Relaxed surfaces of La13Nd6O28 (P-3m1)

Miller indices refer to the conventional cell with roughly a = 3.9 Å, c = 58.5 Å. A slab's termination, or an adsorbate's site, needn't be the most stable one. Unless it was free, the lattice is the bulk crystal's, which may come from another functional.

A (0001) slab (13 La, 6 Nd and 28 O atoms), relaxed in r2SCAN with the first 39 atoms held:
47
Lattice="3.8787 0 0 -1.9394 3.3591 0 0 0 72.1276" pbc="T T F"
O 0 2.239 12.211
O 1.939 1.12 14.003
La 0 2.239 14.689
O 0 0 16.219
La 1.939 1.12 17.773
O 0 2.239 18.394
O 0 0 20.339
La 0 2.239 21.025
O 1.939 1.12 22.548
Nd 0 0 24.034
O 0 2.239 24.665
O 0 0 26.436
La 0 2.239 27.121
O 1.939 1.12 28.646
Nd 0 0 30.138
O 0 2.239 30.769
O 0 0 32.54
La 0 2.239 33.225
O 1.939 1.12 34.751
Nd 0 0 36.241
O 0 2.239 36.877
O 0 0 38.64
La 0 2.239 39.335
O 1.939 1.12 40.941
La 0 0 42.323
O 0 2.239 43.706
La 1.939 1.12 45.312
O 0 0 46.007
O 1.939 1.12 47.77
Nd 0 0 48.406
O 0 2.239 49.896
La 1.939 1.12 51.422
O 0 0 52.107
O 1.939 1.12 53.878
Nd 0 0 54.509
O 0 2.239 56.001
La 1.939 1.12 57.526
O 0 0 58.211
O 1.939 1.12 59.982
O 1.939 1.12 7.807
La 0 2.239 8.451
O 0 0 9.997
La 1.939 1.12 11.525
Nd 0 0 60.613
O 0 2.239 62.094
La 1.939 1.12 63.627
O 0 0 64.272

A (01-19) slab (52 La, 24 Nd and 112 O atoms), relaxed in r2SCAN with the first 102 atoms held:
188
Lattice="3.8787 0 0 -1.9394 65.7905 0 0 0 30.4435" pbc="T T F"
O 0 64.431 12.037
La 1.939 32.667 12.083
O 1.939 42.418 12.08
O 0 5.603 12.218
O 0 49.383 12.259
O 1.939 12.567 12.396
La 1.939 22.319 12.394
O 1.939 56.345 12.439
La 0 29.412 12.506
O 0 19.526 12.578
La 1.939 36.584 12.578
La 0 43.541 12.76
O 0 38.451 12.873
La 1.939 50.506 12.939
O 1.939 45.411 13.054
La 0 57.477 13.114
O 1.939 1.236 13.216
Nd 1.939 40.285 13.184
O 0 52.376 13.232
O 0 8.204 13.393
Nd 0 47.25 13.363
O 1.939 59.418 13.371
Nd 1.939 54.214 13.542
O 1.939 15.169 13.572
O 0 27.212 13.645
O 0 22.283 13.673
O 1.939 24.729 13.668
La 0 61.16 13.73
O 1.939 29.318 13.816
O 0 31.801 13.792
O 1.939 34.247 13.787
Nd 0 2.316 13.918
O 0 41.36 13.888
Nd 1.939 9.279 14.097
O 1.939 48.325 14.067
O 1.939 62.902 14.089
O 1.939 4.153 14.228
O 0 55.294 14.244
Nd 0 16.244 14.276
La 0 64.843 14.346
O 0 11.119 14.406
La 0 6.023 14.521
O 1.939 18.079 14.588
La 1.939 12.988 14.7
La 0 19.945 14.882
O 1.939 37.004 14.882
O 0 0.184 15.021
La 1.939 27.117 14.954
La 0 34.21 15.066
O 0 43.962 15.064
O 1.939 7.146 15.201
O 1.939 50.927 15.242
O 0 14.111 15.38
La 0 23.863 15.377
O 0 57.888 15.423
La 1.939 30.956 15.489
O 1.939 21.069 15.562
La 0 38.127 15.561
La 1.939 45.085 15.744
O 1.939 39.994 15.856
La 0 52.05 15.922
O 0 46.954 16.037
La 1.939 59.02 16.098
O 0 2.779 16.2
Nd 0 41.828 16.168
O 1.939 53.919 16.215
Nd 1.939 48.793 16.346
O 1.939 9.748 16.377
O 0 60.961 16.354
Nd 0 55.757 16.525
O 0 16.713 16.555
O 1.939 28.755 16.628
O 1.939 23.826 16.657
O 0 26.272 16.652
La 1.939 62.703 16.713
O 0 30.861 16.799
O 1.939 33.344 16.775
O 0 35.79 16.77
Nd 1.939 3.859 16.902
O 1.939 42.904 16.872
Nd 0 10.823 17.081
O 0 49.869 17.05
O 0 64.446 17.073
O 0 5.697 17.212
O 1.939 56.837 17.227
La 0 0.596 17.329
Nd 1.939 17.788 17.259
O 1.939 12.662 17.39
La 1.939 7.567 17.505
O 0 19.622 17.571
La 0 14.532 17.683
La 1.939 21.489 17.866
La 0 28.661 17.937
O 0 38.547 17.865
O 1.939 1.728 18.004
La 1.939 35.754 18.05
O 1.939 45.505 18.047
O 0 8.69 18.184
O 0 52.47 18.226
O 1.939 15.654 18.363
La 1.939 25.406 18.361
O 1.939 59.432 18.406
O 1.939 30.062 8.287
O 1.939 34.004 8.889
O 0 40.782 9.124
La 1.939 27.95 9.221
La 0 31.028 9.241
O 1.939 47.741 9.318
La 0 34.927 9.545
O 0 54.748 9.535
La 1.939 41.836 9.761
La 0 48.82 9.951
O 0 28.629 10.079
O 1.939 37.229 10.067
La 1.939 55.802 10.139
Nd 0 38.683 10.297
O 0 44.096 10.264
O 1.939 65.498 10.321
O 1.939 51.029 10.43
O 1.939 6.632 10.473
Nd 1.939 45.661 10.469
O 0 13.577 10.646
O 0 32.791 10.741
Nd 0 52.635 10.663
O 1.939 26.271 10.768
O 0 58.269 10.757
La 1.939 59.74 10.893
Nd 1.939 0.765 10.986
O 1.939 39.9 10.98
O 1.939 30.507 11.144
O 0 46.825 11.141
Nd 0 7.683 11.157
Nd 1.939 14.603 11.326
O 0 23.256 11.274
O 1.939 53.78 11.305
La 1.939 63.392 11.305
O 0 2.763 11.382
O 0 61.373 11.358
La 1.939 4.495 11.516
O 1.939 9.731 11.561
La 0 11.428 11.711
O 0 16.689 11.811
O 0 35.54 11.844
La 0 25.491 11.896
La 1.939 18.253 12.134
La 1.939 39.82 18.309
La 0 32.582 18.548
O 0 22.533 18.599
O 0 41.384 18.633
La 0 46.644 18.732
O 1.939 48.342 18.883
La 1.939 53.578 18.928
O 1.939 4.293 19.139
Nd 1.939 43.47 19.117
O 0 55.309 19.061
La 0 60.472 19.138
O 1.939 62.49 19.086
O 0 34.817 19.169
O 0 11.248 19.302
O 1.939 27.566 19.299
Nd 0 50.39 19.286
O 1.939 18.173 19.463
Nd 1.939 57.308 19.457
La 0 64.123 19.55
O 0 25.282 19.702
O 1.939 31.801 19.675
O 1.939 65.594 19.686
Nd 0 5.437 19.781
O 0 44.496 19.798
O 1.939 7.043 20.013
Nd 1.939 12.412 19.974
O 1.939 51.441 19.97
Nd 0 19.39 20.146
O 0 58.365 20.123
O 0 13.977 20.18
La 1.939 2.271 20.305
O 1.939 20.844 20.376
O 0 29.444 20.364
La 0 9.252 20.492
La 1.939 16.237 20.683
O 0 3.324 20.909
La 0 23.146 20.898
O 1.939 10.332 21.126
La 0 27.045 21.202
La 1.939 30.123 21.223
O 0 17.291 21.32
O 1.939 24.069 21.554
O 1.939 28.01 22.157

A (01-18) slab (52 La, 24 Nd and 112 O atoms), relaxed in r2SCAN with the first 110 atoms held:
188
Lattice="3.8787 0 0 0 64.3162 0 0 0 30.8392" pbc="T T F"
O 1.939 21.273 12.034
La 1.939 4.992 12.127
O 0 23.717 12.142
La 1.939 42.551 12.108
O 1.939 10.087 12.248
O 1.939 26.198 12.234
Nd 1.939 15.213 12.356
Nd 0 39.279 12.38
O 0 55.356 12.381
O 1.939 63.452 12.355
O 0 28.294 12.502
O 0 44.405 12.487
La 0 11.941 12.628
O 1.939 30.775 12.593
La 0 49.5 12.609
O 0 33.219 12.702
O 0 17.031 12.752
O 0 6.082 12.858
Nd 1.939 46.228 12.881
O 1.939 51.354 12.989
La 1.939 18.882 13.133
O 1.939 40.32 13.133
La 1.939 56.455 13.108
O 1.939 13.031 13.359
Nd 0 53.176 13.383
La 0 26.043 13.537
O 0 58.382 13.454
O 0 47.269 13.635
O 1.939 1.673 13.653
La 1.939 22.772 13.809
O 0 19.973 13.864
O 0 35.922 13.924
La 1.939 60.106 13.894
La 1.939 33.123 13.978
O 1.939 54.222 14.135
O 0 8.626 14.153
La 0 29.852 14.25
O 0 61.83 14.333
Nd 0 2.72 14.404
O 1.939 42.864 14.428
O 1.939 15.575 14.654
La 1.939 37.013 14.654
La 1.939 63.757 14.68
O 1.939 4.541 14.799
Nd 1.939 9.668 14.906
O 0 49.813 14.93
O 0 38.864 15.035
O 0 22.677 15.085
La 0 6.395 15.178
O 1.939 25.12 15.194
La 0 43.954 15.159
O 0 11.491 15.3
O 0 27.601 15.285
O 0 0.54 15.407
Nd 0 16.617 15.407
Nd 1.939 40.682 15.432
O 1.939 56.759 15.433
O 1.939 45.808 15.539
O 1.939 29.697 15.554
O 0 32.179 15.645
La 1.939 13.344 15.68
La 1.939 50.904 15.661
O 1.939 18.435 15.804
O 1.939 34.622 15.754
O 1.939 7.486 15.909
Nd 0 47.631 15.933
O 0 52.758 16.041
La 0 20.286 16.185
O 0 41.724 16.185
La 0 57.858 16.16
O 0 14.434 16.411
Nd 1.939 54.579 16.435
O 1.939 59.785 16.506
La 1.939 27.446 16.589
O 0 3.077 16.704
O 1.939 48.673 16.687
O 1.939 21.377 16.916
La 0 24.176 16.861
La 0 61.509 16.945
La 0 34.527 17.03
O 1.939 37.326 16.975
O 1.939 10.03 17.204
O 0 55.625 17.187
La 1.939 31.256 17.302
O 1.939 63.233 17.385
Nd 1.939 4.123 17.456
O 0 44.268 17.48
La 0 0.844 17.731
O 0 16.979 17.706
La 0 38.417 17.706
O 0 5.945 17.85
Nd 0 11.071 17.958
O 1.939 51.217 17.982
O 1.939 24.08 18.137
O 1.939 40.268 18.087
La 1.939 7.799 18.23
O 0 26.524 18.246
La 1.939 45.358 18.211
O 1.939 29.005 18.337
O 1.939 12.894 18.352
O 1.939 1.943 18.458
Nd 1.939 18.02 18.459
Nd 0 42.086 18.484
O 0 58.163 18.484
O 0 31.101 18.606
O 0 47.212 18.591
La 0 14.748 18.732
O 1.939 33.582 18.697
La 0 52.307 18.713
O 0 36.026 18.806
O 1.939 39.984 8.353
La 1.939 34.263 8.692
O 0 46.892 8.854
O 0 33.086 8.974
La 0 41.048 9.023
O 0 36.176 9.081
O 1.939 53.891 9.405
Nd 1.939 37.889 9.464
La 1.939 47.954 9.53
O 1.939 43.172 9.602
Nd 0 44.782 9.917
O 1.939 30.326 10.005
O 0 38.969 10.111
O 0 50.135 10.116
La 0 54.912 10.056
Nd 1.939 51.728 10.433
O 1.939 45.881 10.632
O 0 0.267 10.676
La 0 31.515 10.825
O 1.939 57.359 10.789
La 0 22.049 10.935
O 1.939 34.463 10.868
La 0 58.813 10.985
O 0 52.842 11.126
O 1.939 7.095 11.154
La 1.939 28.353 11.313
O 0 41.455 11.334
Nd 1.939 1.343 11.407
O 1.939 60.403 11.539
La 0 62.485 11.542
La 0 35.473 11.637
O 0 14.092 11.66
O 1.939 48.399 11.825
O 0 3.187 11.886
Nd 0 8.221 11.871
O 1.939 37.511 11.877
O 0 19.705 18.847
O 1.939 54.078 18.94
O 0 8.856 19.018
Nd 1.939 49.086 18.978
O 1.939 43.21 19.173
La 1.939 21.753 19.313
La 1.939 59.138 19.293
O 0 61.174 19.275
Nd 0 55.967 19.434
O 1.939 15.763 19.503
La 0 28.624 19.55
O 1.939 4.436 19.707
O 0 50.191 19.689
La 1.939 62.799 19.856
O 0 22.691 20.028
O 0 64.185 20.042
O 0 11.375 20.191
La 1.939 25.508 20.16
La 1.939 35.277 20.188
O 1.939 57.018 20.158
Nd 0 5.622 20.406
O 1.939 7.091 20.721
O 1.939 18.226 20.69
La 1.939 2.45 20.8
La 0 32.183 20.786
Nd 1.939 12.563 20.917
O 1.939 27.889 20.953
O 0 14.022 21.232
O 0 34.486 21.198
La 0 9.399 21.333
O 0 25.239 21.273
Nd 0 19.438 21.384
O 0 3.429 21.464
O 1.939 20.857 21.63
O 0 29.814 21.639
La 1.939 16.29 21.846
O 1.939 31.656 21.911
O 1.939 10.417 22.006
O 0 17.303 22.521
La 0 23.152 22.484
La 1.939 29.411 22.569
O 1.939 23.665 23.357

A (10-11) slab (52 La, 24 Nd and 112 O atoms), relaxed in r2SCAN with the first 72 atoms held:
188
Lattice="3.8787 0 0 1.9394 58.5297 0 0 0 28.8054" pbc="T T F"
Nd 3.879 45.786 12.027
La 3.879 8.57 12.13
O 1.939 27.824 12.116
O 3.879 48.184 12.164
O 3.879 11.021 12.271
La 1.939 30.298 12.258
Nd 3.879 51.879 12.377
La 3.879 14.664 12.481
O 1.939 33.997 12.47
O 3.879 54.274 12.515
O 3.879 17.115 12.622
La 1.939 36.624 12.621
La 3.879 57.951 12.726
La 3.879 20.749 12.83
O 1.939 40.258 12.83
O 1.939 3.099 12.937
O 3.879 23.376 12.981
La 1.939 42.709 12.971
Nd 1.939 5.495 13.075
La 3.879 27.075 13.194
O 1.939 46.352 13.181
O 1.939 9.189 13.287
O 3.879 29.549 13.336
La 1.939 48.803 13.322
Nd 1.939 11.587 13.425
O 1.939 52.45 13.531
O 1.939 15.283 13.638
La 3.879 33.313 13.553
La 1.939 54.904 13.672
Nd 1.939 17.681 13.776
O 3.879 38.08 13.827
O 3.879 0.738 13.923
O 1.939 21.369 13.988
O 1.939 25.483 14.224
O 3.879 44.168 14.177
O 3.879 6.918 14.278
O 3.879 50.262 14.527
O 3.879 13.012 14.629
O 1.939 31.697 14.581
O 1.939 35.811 14.818
O 3.879 56.443 14.882
O 3.879 19.101 14.979
Nd 1.939 39.499 15.03
La 1.939 2.277 15.133
O 1.939 41.897 15.168
O 1.939 4.731 15.274
La 3.879 23.867 15.253
Nd 1.939 45.593 15.38
La 1.939 8.377 15.484
O 3.879 27.631 15.469
O 1.939 47.991 15.518
O 1.939 10.828 15.625
La 3.879 30.105 15.611
Nd 1.939 51.686 15.73
La 1.939 14.471 15.834
O 3.879 33.804 15.824
O 1.939 54.081 15.868
O 1.939 16.922 15.975
La 3.879 36.431 15.975
La 1.939 57.759 16.079
La 1.939 20.556 16.184
O 3.879 40.065 16.184
O 3.879 2.906 16.291
O 1.939 23.183 16.335
La 3.879 42.517 16.325
Nd 3.879 5.302 16.429
La 1.939 26.883 16.548
O 3.879 46.159 16.534
O 3.879 8.997 16.641
O 1.939 29.356 16.69
La 3.879 48.611 16.675
Nd 3.879 11.394 16.779
O 1.939 37.591 7.953
La 1.939 3.417 8.061
O 1.939 23.081 8.293
La 1.939 8.773 8.372
O 3.879 50.68 8.436
O 1.939 5.551 8.534
O 3.879 13.487 8.491
O 1.939 31.801 8.512
O 1.939 42.332 8.472
Nd 1.939 39.799 8.564
O 3.879 27.948 8.654
Nd 1.939 45.8 8.751
O 1.939 47.943 8.843
La 3.879 23.988 8.866
La 3.879 30.528 8.901
O 3.879 19.778 9.006
O 1.939 54.266 9.037
La 1.939 14.821 9.054
La 3.879 36.809 9.1
Nd 1.939 51.857 9.089
O 3.879 57.148 9.097
O 1.939 17.173 9.248
O 3.879 34.554 9.181
O 3.879 3.405 9.332
O 3.879 8.2 9.33
O 1.939 10.623 9.4
La 1.939 20.79 9.416
La 1.939 58.159 9.439
O 3.879 40.38 9.456
La 3.879 42.824 9.621
La 1.939 27.404 9.746
O 3.879 46.078 9.715
La 3.879 48.898 9.773
Nd 3.879 5.91 9.887
La 1.939 33.498 10.008
La 3.879 54.856 10.044
Nd 3.879 11.915 10.05
O 1.939 29.596 10.054
Nd 3.879 17.745 10.288
O 3.879 52.622 10.291
O 3.879 15.423 10.365
O 3.879 22.405 10.49
O 1.939 38.501 10.563
O 3.879 25.441 10.801
O 1.939 0.946 10.933
O 1.939 44.354 10.872
O 1.939 7.023 11.217
O 1.939 13.154 11.222
O 3.879 31.794 11.188
O 1.939 50.45 11.153
O 3.879 36.322 11.422
O 1.939 19.617 11.642
La 3.879 2.54 11.711
Nd 3.879 39.613 11.729
O 3.879 42.048 11.774
O 1.939 56.96 11.776
O 3.879 4.857 11.896
La 1.939 23.998 11.978
La 1.939 33.182 16.827
O 3.879 52.323 16.909
O 1.939 0.22 17.029
O 3.879 15.132 17.031
Nd 3.879 17.568 17.077
La 3.879 54.64 17.094
O 1.939 37.563 17.163
O 3.879 20.858 17.384
O 3.879 25.386 17.618
O 1.939 44.026 17.583
O 1.939 50.157 17.589
O 1.939 6.731 17.652
O 1.939 12.827 17.933
O 1.939 56.235 17.872
O 3.879 31.74 18.005
O 1.939 18.679 18.242
O 3.879 34.775 18.315
O 3.879 41.757 18.44
O 3.879 4.559 18.514
Nd 3.879 39.436 18.518
La 3.879 2.324 18.762
La 1.939 23.682 18.798
O 1.939 27.585 18.752
Nd 3.879 45.265 18.755
Nd 3.879 51.27 18.918
La 3.879 8.283 19.033
O 3.879 11.102 19.091
La 1.939 29.776 19.059
La 3.879 14.356 19.185
O 3.879 16.801 19.349
La 1.939 36.39 19.389
O 1.939 46.557 19.405
La 3.879 57.551 19.366
O 3.879 48.981 19.475
O 3.879 53.776 19.473
O 3.879 22.626 19.625
O 1.939 40.007 19.557
O 3.879 0.032 19.709
Nd 1.939 5.323 19.717
La 3.879 20.371 19.706
O 1.939 2.914 19.769
O 3.879 37.402 19.799
La 1.939 42.359 19.751
La 3.879 26.652 19.905
La 3.879 33.192 19.94
O 1.939 9.237 19.963
Nd 1.939 11.381 20.054
Nd 1.939 17.381 20.241
O 3.879 29.232 20.151
O 1.939 14.849 20.333
O 1.939 25.379 20.294
O 3.879 43.693 20.315
O 1.939 51.629 20.271
O 3.879 6.501 20.369
La 1.939 48.407 20.433
O 1.939 34.099 20.512
La 1.939 53.764 20.744
O 1.939 19.589 20.852

A (01-17) slab (52 La, 24 Nd and 112 O atoms), relaxed in r2SCAN with the first 106 atoms held:
188
Lattice="3.8787 0 0 -1.9394 62.9867 0 0 0 31.1325" pbc="T T F"
La 1.939 28.209 12.115
O 1.939 9.951 12.22
La 0 54.964 12.211
O 1.939 45.769 12.29
Nd 1.939 51.682 12.325
O 0 60.824 12.267
O 0 5.925 12.633
Nd 1.939 15.067 12.575
O 1.939 20.98 12.61
La 0 11.785 12.689
O 1.939 56.797 12.68
La 1.939 38.539 12.785
La 0 35.26 12.898
O 0 41.338 12.866
La 1.939 61.886 13.046
O 0 16.868 13.057
O 0 52.686 13.128
Nd 0 58.598 13.163
Nd 0 21.983 13.413
O 0 28.052 13.385
O 1.939 0.807 13.485
O 1.939 12.839 13.472
La 1.939 18.702 13.527
O 1.939 30.487 13.612
La 1.939 42.392 13.649
O 1.939 48.248 13.707
O 0 32.961 13.823
O 1.939 23.78 13.897
La 0 2.508 14.008
O 1.939 59.606 13.964
O 0 8.397 14.052
O 0 44.223 14.119
O 1.939 35.042 14.193
O 0 19.755 14.31
La 0 25.61 14.367
O 0 37.515 14.404
O 1.939 4.208 14.531
La 0 49.301 14.49
O 0 55.164 14.544
O 1.939 39.951 14.631
Nd 1.939 46.019 14.603
Nd 1.939 9.405 14.854
O 1.939 15.317 14.889
La 0 6.116 14.97
O 1.939 51.134 14.959
O 1.939 26.665 15.15
La 1.939 32.743 15.118
La 0 29.463 15.231
O 0 11.205 15.336
La 1.939 56.218 15.327
O 0 47.023 15.406
Nd 0 52.936 15.441
O 1.939 62.078 15.383
O 1.939 7.179 15.749
Nd 0 16.321 15.692
O 0 22.234 15.726
La 1.939 13.039 15.805
O 0 58.051 15.796
La 0 39.793 15.902
La 1.939 36.514 16.015
O 1.939 42.592 15.982
La 1.939 0.153 16.162
O 1.939 18.122 16.173
O 1.939 53.94 16.244
Nd 1.939 59.851 16.279
Nd 1.939 23.237 16.529
O 1.939 29.306 16.501
O 0 2.061 16.602
O 0 14.092 16.588
La 0 19.956 16.643
O 0 31.741 16.728
La 0 43.646 16.765
O 0 49.502 16.823
O 1.939 34.215 16.939
O 0 25.034 17.013
La 1.939 3.762 17.124
O 0 60.86 17.08
O 1.939 9.65 17.169
O 1.939 45.477 17.236
O 0 36.295 17.309
O 1.939 21.009 17.426
La 1.939 26.864 17.484
O 1.939 38.769 17.521
O 0 5.462 17.647
La 1.939 50.555 17.606
O 0 41.205 17.748
Nd 0 47.273 17.72
O 1.939 56.418 17.661
Nd 0 10.659 17.97
O 0 16.571 18.005
La 1.939 7.37 18.086
O 0 52.388 18.075
La 0 33.997 18.234
O 0 27.919 18.266
La 1.939 30.717 18.347
La 0 57.472 18.444
O 1.939 0.345 18.499
O 1.939 12.459 18.452
O 1.939 48.277 18.523
Nd 1.939 54.19 18.557
Nd 1.939 17.574 18.808
O 1.939 23.488 18.842
O 0 8.433 18.866
La 0 14.293 18.921
O 1.939 59.305 18.913
La 1.939 41.047 19.018
O 0 6.157 7.741
La 0 4.039 8.296
Nd 1.939 7.109 8.655
O 1.939 12.794 8.714
O 1.939 36.291 8.755
O 0 8.853 9.243
O 1.939 4.781 9.341
Nd 0 13.804 9.493
O 0 19.646 9.547
La 1.939 34.108 9.494
La 1.939 10.627 9.558
La 0 37.17 9.802
O 1.939 40.129 9.763
O 1.939 15.73 10.071
Nd 1.939 20.615 10.329
O 0 11.608 10.365
La 0 17.433 10.41
O 0 34.687 10.419
La 0 41.006 10.502
O 0 46.894 10.585
La 1.939 1.209 10.914
O 1.939 7.153 10.905
O 0 22.598 10.95
O 1.939 32.27 10.863
O 0 0.188 10.972
O 0 29.231 11.088
O 1.939 18.478 11.205
O 1.939 43.188 11.206
La 1.939 47.902 11.335
La 1.939 24.156 11.443
O 0 38.759 11.467
Nd 0 44.696 11.518
O 1.939 53.86 11.464
O 1.939 36.465 11.641
O 0 3.124 11.713
O 0 14.045 11.747
La 1.939 4.875 11.807
Nd 0 8.173 11.758
O 0 25.368 11.894
La 0 31.415 11.919
O 0 50.009 12.024
O 0 19.248 19.109
La 0 37.841 19.213
O 0 43.889 19.238
La 0 1.395 19.325
O 1.939 3.146 19.419
O 0 55.211 19.386
Nd 0 61.083 19.375
O 1.939 32.791 19.491
Nd 0 24.561 19.615
O 1.939 15.396 19.668
O 0 30.498 19.665
La 1.939 45.1 19.689
La 1.939 21.354 19.797
O 1.939 26.069 19.926
O 1.939 50.779 19.928
O 0 40.025 20.045
La 0 5.061 20.219
O 1.939 6.081 20.16
O 0 46.659 20.183
O 1.939 62.103 20.227
O 1.939 36.987 20.27
O 0 22.363 20.547
La 0 28.25 20.63
O 0 34.57 20.714
La 0 51.824 20.723
Nd 1.939 48.641 20.803
O 0 57.648 20.768
O 1.939 53.527 21.061
La 0 32.087 21.33
O 1.939 29.127 21.37
La 1.939 35.149 21.639
O 0 49.611 21.585
Nd 0 55.453 21.64
La 1.939 58.63 21.574
O 0 1.488 21.791
O 0 60.403 21.89
O 1.939 32.966 22.378
O 1.939 56.463 22.419
Nd 1.939 62.147 22.478
La 1.939 2.231 22.836
O 1.939 0.113 23.391

A (01-16) slab (52 La, 24 Nd and 112 O atoms), relaxed in r2SCAN with the first 131 atoms held:
188
Lattice="3.8787 0 0 0 61.8113 0 0 0 33.0584" pbc="T T F"
O 0 1.292 12.153
O 0 42.411 12.183
Nd 1.939 52.775 12.162
La 0 56.065 12.211
O 1.939 31.657 12.339
O 1.939 38.37 12.392
La 0 7.141 12.504
Nd 1.939 10.424 12.556
O 0 34.078 12.688
O 1.939 57.949 12.746
La 1.939 23.573 12.758
La 0 26.855 12.811
O 1.939 16.328 12.889
Nd 0 40.14 12.966
La 1.939 43.423 13.018
O 0 53.742 13.013
O 0 12.2 13.128
O 1.939 8.154 13.339
O 1.939 49.276 13.368
La 0 59.621 13.354
O 0 45.231 13.579
O 0 3.688 13.695
La 1.939 14.007 13.689
Nd 0 17.29 13.741
O 1.939 41.102 13.819
La 0 30.575 13.897
La 1.939 33.857 13.949
O 0 23.352 14.019
O 1.939 61.293 13.961
O 0 36.648 14.171
Nd 1.939 47.006 14.152
La 0 50.289 14.204
O 1.939 19.06 14.315
O 1.939 25.773 14.368
La 0 1.365 14.496
Nd 1.939 4.655 14.546
O 0 15.019 14.524
O 0 56.139 14.555
O 0 28.233 14.704
O 1.939 52.097 14.764
O 1.939 10.558 14.879
La 0 20.864 14.877
La 1.939 37.661 15.006
O 0 47.968 15.004
O 0 6.429 15.118
O 1.939 30.292 15.179
O 1.939 2.387 15.328
Nd 0 53.87 15.337
O 1.939 43.506 15.359
La 1.939 57.161 15.387
O 0 32.753 15.514
O 0 39.465 15.568
La 1.939 8.236 15.679
Nd 0 11.52 15.731
O 1.939 21.878 15.712
La 0 24.669 15.934
O 1.939 35.173 15.864
O 0 59.044 15.921
La 1.939 27.95 15.986
O 0 17.423 16.064
Nd 1.939 41.235 16.142
La 0 44.519 16.194
O 1.939 54.837 16.188
O 1.939 13.295 16.304
O 0 9.249 16.515
O 0 50.372 16.544
La 1.939 60.716 16.529
O 1.939 46.326 16.755
O 1.939 4.784 16.87
La 0 15.102 16.865
Nd 1.939 18.385 16.917
O 0 42.197 16.994
O 0 0.577 17.137
La 1.939 31.671 17.072
La 0 34.952 17.125
O 1.939 24.447 17.195
O 1.939 37.743 17.346
Nd 0 48.101 17.327
La 1.939 51.384 17.379
O 0 20.155 17.491
O 0 26.868 17.544
La 1.939 2.46 17.672
Nd 0 5.75 17.721
O 1.939 16.115 17.7
O 1.939 57.234 17.73
O 1.939 29.328 17.88
O 0 53.192 17.94
O 0 11.653 18.054
La 1.939 21.96 18.053
La 0 38.756 18.181
O 1.939 49.063 18.18
O 1.939 7.524 18.294
O 0 31.388 18.354
O 0 3.482 18.504
O 0 44.601 18.534
Nd 1.939 54.966 18.513
La 0 58.256 18.562
O 1.939 33.848 18.69
O 1.939 40.561 18.743
La 0 9.332 18.855
Nd 1.939 12.615 18.907
O 0 22.973 18.887
O 0 36.269 19.039
La 1.939 25.764 19.109
O 1.939 60.139 19.097
O 1.939 18.519 19.239
La 0 29.045 19.162
Nd 0 42.331 19.317
La 1.939 45.614 19.369
O 0 55.932 19.364
O 0 14.39 19.479
La 0 0 19.705
O 1.939 10.344 19.69
O 1.939 51.467 19.719
O 0 47.421 19.93
O 0 5.879 20.046
La 1.939 16.197 20.04
Nd 0 19.481 20.092
La 0 32.766 20.247
O 1.939 43.293 20.17
O 1.939 1.672 20.312
La 1.939 36.047 20.3
O 0 25.543 20.37
Nd 1.939 49.196 20.502
La 0 52.48 20.554
O 1.939 21.251 20.666
O 1.939 27.964 20.719
La 0 3.555 20.847
Nd 1.939 6.846 20.897
O 0 17.21 20.875
O 0 58.329 20.906
La 1.939 35.523 8.784
O 0 34.375 8.925
O 1.939 41.236 9.059
O 0 37.43 9.397
O 1.939 31.673 9.667
La 0 42.256 9.832
Nd 1.939 39.053 9.932
O 0 48.072 10.229
O 0 57.555 10.209
La 1.939 58.621 10.289
O 1.939 2.614 10.586
O 1.939 44.247 10.584
La 1.939 29.516 10.705
La 0 32.619 10.655
O 0 40.054 10.706
O 1.939 35.501 10.985
La 1.939 49.11 11.018
Nd 0 45.898 11.056
La 1.939 0.431 11.216
O 0 60.343 11.193
Nd 0 3.587 11.43
O 1.939 54.99 11.458
O 1.939 27.424 11.664
O 0 51.059 11.727
O 0 9.375 11.751
O 0 24.551 11.833
O 0 29.528 11.788
La 0 36.439 11.847
O 1.939 46.877 11.887
O 1.939 5.389 12.092
O 1.939 54.247 20.98
O 1.939 12.741 21.173
La 0 23.184 21.211
O 0 35.068 21.226
O 0 8.538 21.332
O 0 30.089 21.275
O 0 50.258 21.308
O 1.939 32.196 21.395
O 1.939 4.618 21.625
Nd 0 55.986 21.62
La 1.939 59.106 21.861
La 1.939 10.517 22.042
Nd 0 13.727 22
O 1.939 24.119 22.073
O 0 19.567 22.353
La 0 27.006 22.401
La 1.939 30.107 22.357
O 1.939 15.368 22.473
O 1.939 56.966 22.49
O 0 11.546 22.828
Nd 1.939 20.572 23.124
La 0 17.37 23.227
O 1.939 27.948 23.392
O 0 22.19 23.661
O 1.939 18.387 23.999
O 0 25.247 24.132
La 1.939 24.102 24.274
